Relaxed surfaces of BiAlSn6O16 (Cm)

Miller indices refer to the conventional cell with roughly a = 9.2 Å, b = 6.7 Å, c = 9.2 Å, beta = 93.2°. A slab's termination, or an adsorbate's site, needn't be the most stable one. Unless it was free, the lattice is the bulk crystal's, which may come from another functional.

A (010) slab with H added as an adsorbate (3 Al, 3 Bi, 1 H, 48 O and 18 Sn atoms, net moment 1 μB), relaxed in r2SCAN with the first 24 atoms held:
73
Lattice="9.2252 0 0 0.5095 9.223 0 0 0 23.8969" pbc="T T F"
O 7.073 2.371 6.004
O 4.918 4.716 6.039
O 2.624 6.824 6.059
O 9.689 9.133 6.053
O 7.419 4.942 7.077
O 7.071 8.983 7.137
O 2.557 0.401 7.25
Sn 8.128 1.177 7.165
O 4.309 2.082 7.224
O 0.591 2.443 7.193
Sn 5.893 3.429 7.206
O 2.391 4.136 7.248
O 9.266 6.688 7.15
O 5.252 7.275 7.193
Bi 0.319 4.549 7.304
Sn 3.755 5.771 7.302
Sn 1.675 8.077 7.256
Sn 4.548 0.08 7.412
Sn 7.252 6.965 7.396
Al 2.462 2.257 7.569
O 7.06 2.324 8.63
O 9.681 9.185 8.628
O 4.914 4.651 8.657
O 2.669 6.908 8.73
O 4.645 0.059 9.389
O 2.4 2.304 9.38
O 9.464 4.573 9.407
O 7.332 6.92 9.397
O 7.15 0.243 10.704
Sn 3.5 1.172 10.676
O 9.1 2.078 10.722
Sn 7.023 2.337 10.67
O 4.978 2.595 10.698
O 6.911 4.397 10.705
Sn 4.834 4.673 10.688
O 2.795 4.957 10.719
O 4.63 6.72 10.668
Al 2.715 6.884 10.662
O 0.743 7.079 10.724
Sn 6.147 8.035 10.665
O 2.62 8.864 10.681
Bi 0.551 9.177 10.685
Sn 1.401 3.5 10.782
Sn 8.428 5.743 10.784
O 4.633 0.037 11.973
O 2.439 2.249 12.024
O 7.258 6.941 11.976
O 9.463 4.567 12.145
O 2.704 6.939 12.605
O 7.046 2.325 12.724
O 4.937 4.67 12.747
O 9.694 9.215 12.789
Al 2.478 2.249 13.82
Sn 4.558 0.072 13.959
Sn 3.704 5.759 13.993
Sn 7.234 6.993 13.973
Sn 1.645 8.028 14.042
Sn 8.171 1.244 14.129
Sn 5.944 3.446 14.123
O 2.521 4.067 14.133
O 9.202 6.822 14.112
O 2.563 0.356 14.182
O 4.355 2.068 14.18
O 0.676 2.342 14.205
O 5.215 7.274 14.241
O 7.092 9.026 14.246
Bi 0.375 4.553 14.416
O 7.224 5.058 14.412
O 7.167 2.438 15.342
O 2.512 6.727 15.262
O 4.815 4.644 15.428
O 9.709 9.165 15.444
H 0.533 0.48 16.019

A (010) slab with H added as an adsorbate (3 Al, 3 Bi, 1 H, 48 O and 18 Sn atoms, net moment 1 μB), relaxed in r2SCAN with the first 24 atoms held:
73
Lattice="9.2252 0 0 0.5095 9.223 0 0 0 23.8969" pbc="T T F"
O 7.073 2.371 6.004
O 4.918 4.716 6.039
O 2.624 6.824 6.059
O 9.689 9.133 6.053
O 7.419 4.942 7.077
O 7.071 8.983 7.137
O 2.557 0.401 7.25
Sn 8.128 1.177 7.165
O 4.309 2.082 7.224
O 0.591 2.443 7.193
Sn 5.893 3.429 7.206
O 2.391 4.136 7.248
O 9.266 6.688 7.15
O 5.252 7.275 7.193
Bi 0.319 4.549 7.304
Sn 3.755 5.771 7.302
Sn 1.675 8.077 7.256
Sn 4.548 0.08 7.412
Sn 7.252 6.965 7.396
Al 2.462 2.257 7.569
O 7.06 2.324 8.63
O 9.681 9.185 8.628
O 4.914 4.651 8.657
O 2.669 6.908 8.73
O 4.652 0.043 9.386
O 2.407 2.314 9.364
O 9.465 4.609 9.361
O 7.347 6.933 9.422
O 2.63 8.855 10.65
O 7.14 0.259 10.692
Sn 3.495 1.17 10.66
O 9.094 2.081 10.653
Sn 7.032 2.353 10.688
O 4.975 2.594 10.689
Sn 1.392 3.508 10.745
O 6.912 4.419 10.67
Sn 4.85 4.672 10.69
O 2.809 4.967 10.715
O 4.65 6.718 10.659
Al 2.739 6.895 10.673
O 0.777 7.077 10.739
Sn 6.169 8.041 10.721
Bi 0.551 9.184 10.67
Sn 8.43 5.772 10.854
O 4.588 0.045 11.959
O 2.388 2.223 12.009
O 9.414 4.473 12.042
O 7.279 6.992 12.106
O 2.823 6.955 12.637
O 9.178 0.024 12.719
O 7.046 2.359 12.747
O 4.997 4.622 12.732
O 9.35 6.453 13.693
Al 2.363 2.239 13.807
Sn 4.915 9.213 13.932
O 2.498 4.092 14.048
Sn 3.844 5.742 14.041
Sn 1.576 7.957 13.972
Sn 5.775 3.283 14.142
O 6.418 0.03 14.181
O 2.428 0.28 14.182
Sn 8.196 1.296 14.204
O 4.199 1.993 14.196
Sn 7.548 7.348 14.155
O 5.261 7.283 14.264
O 0.663 2.391 14.371
Bi 0.712 4.77 14.962
O 9.237 8.706 15.092
O 2.338 6.509 15.229
O 7.177 2.582 15.347
O 5.025 4.705 15.336
O 7.465 5.896 15.483
H 6.545 5.596 15.689

A (010) slab with H added as an adsorbate (3 Al, 3 Bi, 1 H, 48 O and 18 Sn atoms, net moment 1 μB), relaxed in r2SCAN with the first 24 atoms held:
73
Lattice="9.2252 0 0 0.5095 9.223 0 0 0 23.8969" pbc="T T F"
O 7.073 2.371 6.004
O 4.918 4.716 6.039
O 2.624 6.824 6.059
O 9.689 9.133 6.053
O 7.419 4.942 7.077
O 7.071 8.983 7.137
O 2.557 0.401 7.25
Sn 8.128 1.177 7.165
O 4.309 2.082 7.224
O 0.591 2.443 7.193
Sn 5.893 3.429 7.206
O 2.391 4.136 7.248
O 9.266 6.688 7.15
O 5.252 7.275 7.193
Bi 0.319 4.549 7.304
Sn 3.755 5.771 7.302
Sn 1.675 8.077 7.256
Sn 4.548 0.08 7.412
Sn 7.252 6.965 7.396
Al 2.462 2.257 7.569
O 7.06 2.324 8.63
O 9.681 9.185 8.628
O 4.914 4.651 8.657
O 2.669 6.908 8.73
O 4.632 0.021 9.385
O 2.381 2.295 9.365
O 9.415 4.563 9.371
O 7.299 6.886 9.424
O 7.146 0.214 10.644
O 4.972 2.587 10.631
O 2.777 4.969 10.641
Sn 3.494 1.171 10.654
O 9.088 2.058 10.74
Sn 7.009 2.299 10.68
Sn 1.377 3.499 10.748
O 6.891 4.365 10.745
Sn 4.814 4.663 10.673
O 4.609 6.722 10.696
Al 2.69 6.88 10.675
O 0.728 7.058 10.662
Sn 6.149 8.02 10.722
O 2.621 8.853 10.691
Bi 0.539 9.149 10.684
Sn 8.39 5.735 10.859
O 4.65 0.103 11.946
O 2.482 2.307 12.005
O 0.343 4.625 12.071
O 7.253 6.968 12.108
O 2.632 6.913 12.631
O 6.963 2.116 12.736
O 4.815 4.614 12.691
O 9.682 9.068 12.758
O 7.598 4.808 13.654
Al 2.483 2.338 13.804
Sn 4.649 0.207 13.926
Sn 6.024 3.479 14.011
O 0.636 2.288 14.092
Sn 3.636 5.682 14.054
Sn 6.83 6.662 14.149
O 4.982 7.415 14.059
Sn 1.821 8.184 14.088
O 2.653 0.484 14.156
Sn 8.154 1.058 14.182
O 4.42 2.193 14.22
O 2.42 4.066 14.301
O 7.037 8.972 14.366
Bi 9.328 4.193 14.878
O 5.404 5.124 15.088
O 7.438 2.639 15.268
O 2.433 6.725 15.272
O 9.681 8.969 15.319
O 8.362 6.656 15.384
H 8.741 7.556 15.572

A (010) slab with H added as an adsorbate (3 Al, 3 Bi, 1 H, 48 O and 18 Sn atoms, net moment 1 μB), relaxed in r2SCAN with the first 24 atoms held:
73
Lattice="9.2252 0 0 0.5095 9.223 0 0 0 23.8969" pbc="T T F"
O 7.073 2.371 6.004
O 4.918 4.716 6.039
O 2.624 6.824 6.059
O 9.689 9.133 6.053
O 7.419 4.942 7.077
O 7.071 8.983 7.137
O 2.557 0.401 7.25
Sn 8.128 1.177 7.165
O 4.309 2.082 7.224
O 0.591 2.443 7.193
Sn 5.893 3.429 7.206
O 2.391 4.136 7.248
O 9.266 6.688 7.15
O 5.252 7.275 7.193
Bi 0.319 4.549 7.304
Sn 3.755 5.771 7.302
Sn 1.675 8.077 7.256
Sn 4.548 0.08 7.412
Sn 7.252 6.965 7.396
Al 2.462 2.257 7.569
O 7.06 2.324 8.63
O 9.681 9.185 8.628
O 4.914 4.651 8.657
O 2.669 6.908 8.73
O 4.633 0.047 9.389
O 2.395 2.3 9.379
O 9.448 4.559 9.406
O 7.315 6.905 9.397
O 7.14 0.24 10.674
Sn 3.491 1.163 10.675
O 9.093 2.074 10.733
Sn 7.016 2.328 10.669
O 4.969 2.589 10.69
O 6.898 4.392 10.73
Sn 4.822 4.664 10.687
O 2.788 4.952 10.708
O 4.625 6.712 10.696
Al 2.702 6.879 10.664
O 0.736 7.066 10.697
Sn 6.143 8.031 10.667
O 2.614 8.854 10.688
Bi 0.54 9.165 10.687
Sn 1.393 3.494 10.781
Sn 8.418 5.736 10.78
O 4.635 0.042 11.974
O 2.43 2.241 12.021
O 7.304 6.982 11.976
O 9.471 4.579 12.146
O 2.654 6.914 12.611
O 7.019 2.28 12.721
O 4.891 4.64 12.757
O 9.661 9.167 12.779
Al 2.46 2.233 13.817
Sn 4.544 0.062 13.96
Sn 3.669 5.726 13.989
Sn 7.212 6.975 13.971
Sn 8.133 1.211 14.139
Sn 5.94 3.445 14.108
O 2.471 4.046 14.118
Sn 1.649 8.025 14.067
O 2.555 0.347 14.157
O 4.34 2.063 14.203
O 0.648 2.297 14.212
O 7.277 5.007 14.167
O 5.198 7.251 14.193
O 7.061 9.011 14.291
Bi 0.325 4.509 14.41
O 9.157 6.884 14.361
O 7.162 2.458 15.337
O 2.541 6.725 15.276
O 4.86 4.675 15.435
O 9.73 9.179 15.424
H 4.273 4.197 16.03

A (010) slab (3 Al, 3 Bi, 48 O and 18 Sn atoms), relaxed in r2SCAN with the first 24 atoms held:
72
Lattice="9.2252 0 0 0.5095 9.223 0 0 0 23.8969" pbc="T T F"
O 7.073 2.371 6.004
O 4.918 4.716 6.039
O 2.624 6.824 6.059
O 9.689 9.133 6.053
O 7.419 4.942 7.077
O 7.071 8.983 7.137
O 2.557 0.401 7.25
Sn 8.128 1.177 7.165
O 4.309 2.082 7.224
O 0.591 2.443 7.193
Sn 5.893 3.429 7.206
O 2.391 4.136 7.248
O 9.266 6.688 7.15
O 5.252 7.275 7.193
Bi 0.319 4.549 7.304
Sn 3.755 5.771 7.302
Sn 1.675 8.077 7.256
Sn 4.548 0.08 7.412
Sn 7.252 6.965 7.396
Al 2.462 2.257 7.569
O 7.06 2.324 8.63
O 9.681 9.185 8.628
O 4.914 4.651 8.657
O 2.669 6.908 8.73
O 4.635 0.049 9.397
O 2.416 2.281 9.369
O 9.455 4.571 9.375
O 7.303 6.939 9.395
O 7.134 0.241 10.698
Sn 3.5 1.16 10.697
O 9.1 2.09 10.695
Sn 7.02 2.331 10.697
O 4.972 2.586 10.698
Sn 1.415 3.479 10.698
O 6.913 4.401 10.696
Sn 4.827 4.669 10.696
O 2.782 4.953 10.697
Sn 8.4 5.769 10.698
O 4.628 6.722 10.697
Al 2.709 6.883 10.697
O 0.738 7.06 10.698
Sn 6.137 8.044 10.697
O 2.627 8.855 10.696
Bi 0.548 9.171 10.696
O 4.634 0.049 11.998
O 2.414 2.278 12.025
O 9.455 4.571 12.02
O 7.302 6.938 12.001
O 4.917 4.654 12.735
O 2.67 6.91 12.662
O 7.06 2.324 12.764
O 9.684 9.189 12.765
Al 2.461 2.256 13.826
Sn 4.55 0.083 13.983
Sn 7.249 6.963 13.999
O 2.559 0.401 14.148
O 2.393 4.135 14.139
Bi 0.323 4.553 14.091
Sn 3.756 5.771 14.09
Sn 1.676 8.077 14.136
Sn 8.128 1.178 14.229
O 4.308 2.084 14.169
O 0.591 2.445 14.206
Sn 5.894 3.43 14.187
O 9.264 6.691 14.241
O 5.25 7.277 14.206
O 7.421 4.94 14.322
O 7.073 8.982 14.256
O 2.615 6.816 15.332
O 9.689 9.133 15.339
O 7.069 2.369 15.39
O 4.919 4.719 15.353
